Relaxed surfaces of RhHfTe (P4/nmm)

Miller indices refer to the conventional cell with roughly a = 3.9 Å, c = 7.9 Å. A slab's termination, or an adsorbate's site, needn't be the most stable one. Unless it was free, the lattice is the bulk crystal's, which may come from another functional.

A (001) slab (4 Hf, 4 Rh and 4 Te atoms), relaxed in r2SCAN:
12
Lattice="3.9321 0 0 0 3.9321 0 0 0 29.1737" pbc="T T F"
Te 2.949 2.949 7.398
Hf 0.983 0.983 8.648
Rh 2.949 0.983 10.453
Rh 0.983 2.949 10.453
Hf 2.949 2.949 12.299
Te 0.983 0.983 13.434
Te 2.949 2.949 15.74
Hf 0.983 0.983 16.874
Rh 2.949 0.983 18.721
Rh 0.983 2.949 18.721
Hf 2.949 2.949 20.526
Te 0.983 0.983 21.775

A (001) slab with H added as an adsorbate (1 H, 16 Hf, 16 Rh and 16 Te atoms), relaxed in r2SCAN with the first 24 atoms held:
49
Lattice="7.8642 0 0 0 7.8642 0 0 0 29.1737" pbc="T T F"
Te 2.949 2.949 6.148
Te 6.881 2.949 6.148
Te 2.949 6.881 6.148
Te 6.881 6.881 6.148
Hf 0.983 0.983 7.398
Hf 4.915 0.983 7.398
Hf 0.983 4.915 7.398
Hf 4.915 4.915 7.398
Rh 2.949 0.983 9.203
Rh 6.881 0.983 9.203
Rh 0.983 2.949 9.203
Rh 4.915 2.949 9.203
Rh 2.949 4.915 9.203
Rh 6.881 4.915 9.203
Rh 0.983 6.881 9.203
Rh 4.915 6.881 9.203
Hf 2.949 2.949 11.049
Hf 6.881 2.949 11.049
Hf 2.949 6.881 11.049
Hf 6.881 6.881 11.049
Te 0.983 0.983 12.184
Te 4.915 0.983 12.184
Te 0.983 4.915 12.184
Te 4.915 4.915 12.184
Te 2.971 2.928 14.52
Te 6.86 2.928 14.52
Te 2.971 6.903 14.52
Te 6.86 6.903 14.52
Hf 0.983 4.915 15.388
Hf 0.983 0.983 15.577
Hf 4.915 4.915 15.577
Hf 4.915 0.983 15.886
Rh 0.983 2.978 17.372
Rh 2.92 4.915 17.372
Rh 6.911 4.915 17.372
Rh 0.983 6.852 17.372
H 0.983 4.915 17.508
Rh 2.874 0.983 17.592
Rh 6.956 0.983 17.592
Rh 4.915 3.024 17.592
Rh 4.915 6.806 17.592
Hf 2.788 3.11 19.273
Hf 7.042 3.11 19.273
Hf 2.788 6.721 19.273
Hf 7.042 6.721 19.273
Te 4.915 0.983 19.672
Te 0.983 0.983 20.623
Te 4.915 4.915 20.623
Te 0.983 4.915 20.877

A (001) slab with H added as an adsorbate (1 H, 16 Hf, 16 Rh and 16 Te atoms), relaxed in r2SCAN with the first 24 atoms held:
49
Lattice="7.8642 0 0 0 7.8642 0 0 0 29.1737" pbc="T T F"
Te 2.949 2.949 6.148
Te 6.881 2.949 6.148
Te 2.949 6.881 6.148
Te 6.881 6.881 6.148
Hf 0.983 0.983 7.398
Hf 4.915 0.983 7.398
Hf 0.983 4.915 7.398
Hf 4.915 4.915 7.398
Rh 2.949 0.983 9.203
Rh 6.881 0.983 9.203
Rh 0.983 2.949 9.203
Rh 4.915 2.949 9.203
Rh 2.949 4.915 9.203
Rh 6.881 4.915 9.203
Rh 0.983 6.881 9.203
Rh 4.915 6.881 9.203
Hf 2.949 2.949 11.049
Hf 6.881 2.949 11.049
Hf 2.949 6.881 11.049
Hf 6.881 6.881 11.049
Te 0.983 0.983 12.184
Te 4.915 0.983 12.184
Te 0.983 4.915 12.184
Te 4.915 4.915 12.184
Te 2.932 2.932 14.528
Te 6.898 2.932 14.528
Te 2.932 6.898 14.528
Te 6.898 6.898 14.528
Hf 4.915 4.915 15.48
Hf 4.915 0.983 15.61
Hf 0.983 4.915 15.61
Hf 0.983 0.983 15.728
Rh 4.915 2.979 17.366
Rh 2.979 4.915 17.366
Rh 6.851 4.915 17.366
Rh 4.915 6.851 17.366
Rh 2.968 0.983 17.518
Rh 6.863 0.983 17.518
Rh 0.983 2.968 17.518
Rh 0.983 6.863 17.518
Hf 3.041 3.041 19.235
Hf 6.789 3.041 19.235
Hf 3.041 6.789 19.235
Hf 6.789 6.789 19.235
Te 0.983 0.983 20.495
Te 4.915 0.983 20.489
Te 0.983 4.915 20.489
Te 4.915 4.915 20.759
H 0.983 0.983 22.195

A (001) slab (16 Hf, 16 Rh and 16 Te atoms), relaxed in r2SCAN with the first 24 atoms held:
48
Lattice="7.8642 0 0 0 7.8642 0 0 0 29.1737" pbc="T T F"
Te 2.949 2.949 6.148
Te 6.881 2.949 6.148
Te 2.949 6.881 6.148
Te 6.881 6.881 6.148
Hf 0.983 0.983 7.398
Hf 4.915 0.983 7.398
Hf 0.983 4.915 7.398
Hf 4.915 4.915 7.398
Rh 2.949 0.983 9.203
Rh 6.881 0.983 9.203
Rh 0.983 2.949 9.203
Rh 4.915 2.949 9.203
Rh 2.949 4.915 9.203
Rh 6.881 4.915 9.203
Rh 0.983 6.881 9.203
Rh 4.915 6.881 9.203
Hf 2.949 2.949 11.049
Hf 6.881 2.949 11.049
Hf 2.949 6.881 11.049
Hf 6.881 6.881 11.049
Te 0.983 0.983 12.184
Te 4.915 0.983 12.184
Te 0.983 4.915 12.184
Te 4.915 4.915 12.184
Te 2.98 2.918 14.578
Te 6.85 2.918 14.578
Te 2.98 6.912 14.578
Te 6.85 6.912 14.578
Hf 0.983 4.915 15.407
Hf 0.983 0.983 15.574
Hf 4.915 4.915 15.574
Hf 4.915 0.983 15.913
Rh 0.983 2.996 17.319
Rh 2.902 4.915 17.319
Rh 6.928 4.915 17.319
Rh 0.983 6.834 17.319
Rh 2.866 0.983 17.607
Rh 6.964 0.983 17.607
Rh 4.915 3.032 17.607
Rh 4.915 6.798 17.607
Hf 2.754 3.145 19.241
Hf 7.077 3.145 19.241
Hf 2.754 6.686 19.241
Hf 7.077 6.686 19.241
Te 4.915 0.983 19.62
Te 0.983 0.983 20.584
Te 4.915 4.915 20.584
Te 0.983 4.915 20.913
